Relaxed structures: bilayer ReSeS

The layers stand free in vacuum.

One layer alone (4 Re, 4 S and 4 Se atoms), relaxed in r2SCAN+rVV10:
12
Lattice="6.4547 0.0013 0 -3.3268 5.765 0 0 0 25.92" pbc="T T F"
Se 2.932 5.635 14.267
S -0.198 5.373 14.594
Se 4.569 2.714 14.674
S 1.498 2.534 15.005
Re 1.567 4.744 16.133
Re -2.027 4.918 16.087
Re 3.242 1.26 16.207
Re -0.352 1.434 16.161
S -0.283 3.643 17.289
Se 3.101 3.465 17.619
S 1.413 0.805 17.7
Se 4.738 0.544 18.027
